Relaxed structures: I4/mmm Ba2PbO4(110) on F-43m CdTe(110)

3 cells of Ba2PbO4(110) on 4 of CdTe(110), with [3-31] along [1-1-1]; the film is strained by +0.9% and −1.4% in the plane and +0.2% along its normal. The learned potential PET-MAD placed the film on the substrate, for up to three pairs of terminations. DFT then relaxed up to 6 Å on each side of the interface, with the rest of the substrate held and the rest of the film rigid, and the same atoms of each slab alone.

The strained slab of I4/mmm Ba2PbO4(110) alone (36 Ba, 72 O and 18 Pb atoms), relaxed in r2SCAN+rVV10:
126
Lattice="9.2304 6.5269 0 -9.2304 6.5269 0 0 0 30.72" pbc="T T F"
O -1.834 5.631 6.588
O 4.32 5.63 6.588
O 1.243 12.158 6.588
Pb -6.177 5.632 7.635
Pb -0.023 5.632 7.635
Pb 6.13 5.631 7.635
O 0.408 3.576 7.7
O -5.744 7.687 7.697
O 0.41 7.687 7.696
O 6.562 7.686 7.698
O -2.667 10.103 7.698
O 3.485 10.103 7.699
Ba 0.096 1.043 7.798
Ba -2.98 3.692 7.798
Ba 3.173 3.692 7.798
Ba -2.98 7.57 7.798
Ba 3.174 7.57 7.797
Ba 0.097 10.219 7.798
O -4.363 5.631 9.136
O 1.79 5.632 9.136
O 7.944 5.631 9.136
O -7.359 5.633 9.416
O -1.205 5.634 9.416
O 4.949 5.631 9.416
O 0.146 1.248 10.739
O -2.929 3.489 10.738
O 3.223 3.488 10.738
O -2.931 7.776 10.74
O 3.224 7.775 10.739
O 0.147 10.015 10.738
Ba 0.238 3.778 10.784
Pb -2.892 5.632 10.752
Pb 3.262 5.631 10.752
Ba -5.916 7.486 10.786
Ba 0.238 7.486 10.786
Ba 6.391 7.486 10.785
Ba -2.838 10.305 10.784
Ba 3.315 10.305 10.784
Pb 0.185 12.159 10.752
O -7.513 5.632 12.304
O -4.436 5.632 12.304
O -1.359 5.632 12.304
O 1.718 5.632 12.304
O 4.795 5.632 12.304
O 7.871 5.632 12.304
Ba 0.178 0.998 13.831
O 0.179 3.504 13.835
Ba -2.896 3.738 13.832
Ba 3.258 3.738 13.832
Pb -5.974 5.631 13.832
Pb 0.179 5.631 13.832
Pb 6.333 5.631 13.832
Ba -2.899 7.525 13.831
Ba 3.255 7.525 13.831
O -5.975 7.758 13.829
O 0.179 7.758 13.829
O 6.332 7.758 13.829
O -2.897 10.031 13.835
O 3.256 10.031 13.835
Ba 0.181 10.265 13.832
O -7.513 5.632 15.359
O -4.436 5.632 15.359
O -1.359 5.632 15.359
O 1.718 5.632 15.359
O 4.794 5.632 15.359
O 7.871 5.632 15.359
O 0.179 1.232 16.884
O -2.897 3.504 16.89
O 3.256 3.504 16.89
Ba 0.181 3.738 16.888
Pb -2.898 5.631 16.887
Pb 3.256 5.631 16.887
Ba -5.976 7.525 16.886
Ba 0.178 7.525 16.886
Ba 6.331 7.525 16.886
O -2.898 7.758 16.884
O 3.256 7.758 16.884
O 0.18 10.031 16.89
Ba -2.896 10.265 16.888
Ba 3.258 10.265 16.888
Pb 0.179 12.158 16.887
O -7.513 5.632 18.415
O -4.436 5.632 18.415
O -1.359 5.632 18.415
O 1.718 5.632 18.415
O 4.795 5.632 18.415
O 7.871 5.632 18.415
Ba 0.228 0.965 19.941
Ba -2.846 3.771 19.944
Ba 3.308 3.771 19.944
Ba -2.849 7.492 19.941
Ba 3.305 7.492 19.941
Ba 0.231 10.297 19.944
O 0.15 3.487 20.005
Pb -5.967 5.63 19.977
Pb 0.187 5.63 19.977
Pb 6.34 5.631 19.977
O -6.005 7.775 20.004
O 0.149 7.775 20.004
O 6.302 7.775 20.004
O -2.926 10.014 20.005
O 3.227 10.014 20.005
O -4.268 5.632 21.313
O 1.885 5.632 21.313
O -1.191 12.159 21.313
O -7.435 5.63 21.609
O -1.281 5.63 21.609
O 4.873 5.63 21.609
Ba 0.099 3.685 22.931
Ba -6.054 7.574 22.933
Ba 0.1 7.573 22.933
Ba 6.253 7.574 22.933
Ba -2.978 10.212 22.931
Ba 3.176 10.212 22.931
O 0.406 1.157 23.062
O -2.671 3.573 23.065
O 3.482 3.573 23.065
Pb -3.096 5.629 23.114
Pb 3.058 5.629 23.114
O -2.671 7.684 23.062
O 3.483 7.684 23.062
O 0.406 10.1 23.065
Pb -0.019 12.156 23.114
O -4.929 5.628 24.144
O 1.225 5.628 24.144
O 7.378 5.628 24.144
